Relaxed structures: Fm-3m LaSe(100) on Fm-3m Au(100)

4 cells of LaSe(100) on 9 of Au(100), with [01-1] along [011]; the film is strained by +1.4% and +1.4% in the plane and −0.2% along its normal. The learned potential PET-MAD placed the film on the substrate, for up to three pairs of terminations. DFT then relaxed up to 6 Å on each side of the interface, with the rest of the substrate held and the rest of the film rigid, and the same atoms of each slab alone.

The interface (54 Au, 16 La and 16 Se atoms), relaxed in r2SCAN+rVV10:
86
Lattice="8.722 0 0 0 8.722 0 0 0 35.84" pbc="T T F"
Au 1.456 1.448 6.642
Au 4.364 1.448 6.642
Au 7.271 1.448 6.642
Au 1.456 4.355 6.642
Au 4.364 4.355 6.642
Au 7.271 4.355 6.642
Au 1.456 7.262 6.642
Au 4.364 7.262 6.642
Au 7.271 7.262 6.642
Au 0.001 2.9 8.679
Au 2.908 2.9 8.679
Au 5.816 2.9 8.679
Au 0.001 5.807 8.679
Au 2.908 5.807 8.679
Au 5.816 5.807 8.679
Au 0.001 8.715 8.679
Au 2.908 8.715 8.679
Au 5.816 8.715 8.679
Au 1.46 1.457 10.747
Au 4.368 1.457 10.747
Au 7.275 1.457 10.747
Au 1.46 4.364 10.747
Au 4.368 4.364 10.747
Au 7.275 4.364 10.747
Au 1.46 7.271 10.747
Au 4.368 7.271 10.747
Au 7.275 7.271 10.747
Au 0.028 0.023 12.782
Au 2.916 0.015 12.789
Au 5.804 0.023 12.782
Au 0.019 2.912 12.789
Au 2.916 2.912 12.788
Au 5.812 2.912 12.789
Au 0.028 5.799 12.781
Au 2.916 5.808 12.789
Au 5.804 5.799 12.781
Au 7.278 7.271 14.673
Au 7.278 1.509 14.81
Au 7.279 4.314 14.813
Au 1.514 7.272 14.812
Au 4.319 7.271 14.811
Au 1.49 1.485 14.854
Au 4.343 1.484 14.854
Au 1.49 4.338 14.855
Au 4.344 4.338 14.855
Au 5.854 5.848 16.726
Au 8.703 5.848 16.727
Au 5.855 8.695 16.721
Au 8.702 8.696 16.722
Au 2.918 0.027 16.996
Au 0.036 2.909 16.999
Au 2.918 2.911 17.003
Au 5.801 2.909 16.996
Au 2.918 5.793 16.997
La 0.788 0.759 19.406
La 5.057 0.758 19.407
La 0.786 5.029 19.407
La 5.058 5.029 19.407
Se 2.923 2.894 19.99
Se 7.283 2.893 19.981
Se 2.923 7.254 19.981
Se 7.284 7.255 19.953
Se 0.746 0.714 22.742
Se 5.102 0.714 22.742
Se 0.746 5.071 22.742
Se 5.102 5.071 22.742
La 2.924 2.893 22.944
La 7.285 2.892 22.922
La 2.924 7.253 22.922
La 7.285 7.253 22.899
La 0.744 0.712 25.917
La 5.105 0.712 25.917
Se 2.923 2.893 25.879
Se 7.284 2.893 25.879
La 0.744 5.073 25.917
La 5.105 5.073 25.917
Se 2.923 7.253 25.879
Se 7.284 7.253 25.879
La 2.923 2.896 28.767
La 7.284 2.896 28.767
La 2.923 7.257 28.767
La 7.284 7.257 28.767
Se 0.744 0.715 29.049
Se 5.105 0.715 29.049
Se 0.744 5.076 29.049
Se 5.105 5.076 29.049

The strained slab of Fm-3m LaSe(100) alone (16 La and 16 Se atoms), relaxed in r2SCAN+rVV10:
32
Lattice="8.722 0 0 0 8.722 0 0 0 22.4" pbc="T T F"
Se 2.929 2.897 6.521
Se 7.29 2.897 6.521
Se 2.929 7.258 6.521
Se 7.29 7.258 6.521
La 0.749 0.716 6.84
La 5.11 0.716 6.839
La 0.749 5.077 6.84
La 5.11 5.077 6.84
Se 0.75 0.714 9.725
Se 5.111 0.714 9.725
La 2.93 2.894 9.668
La 7.291 2.894 9.668
Se 0.75 5.074 9.725
Se 5.111 5.074 9.725
La 2.93 7.255 9.668
La 7.291 7.255 9.668
La 0.751 0.711 12.723
La 5.112 0.711 12.723
Se 2.931 2.892 12.685
Se 7.292 2.892 12.685
La 0.751 5.072 12.723
La 5.112 5.072 12.723
Se 2.931 7.253 12.685
Se 7.292 7.253 12.685
La 2.93 2.895 15.573
La 7.291 2.895 15.573
La 2.93 7.256 15.573
La 7.291 7.256 15.573
Se 0.751 0.714 15.856
Se 5.112 0.714 15.856
Se 0.751 5.075 15.856
Se 5.112 5.075 15.856
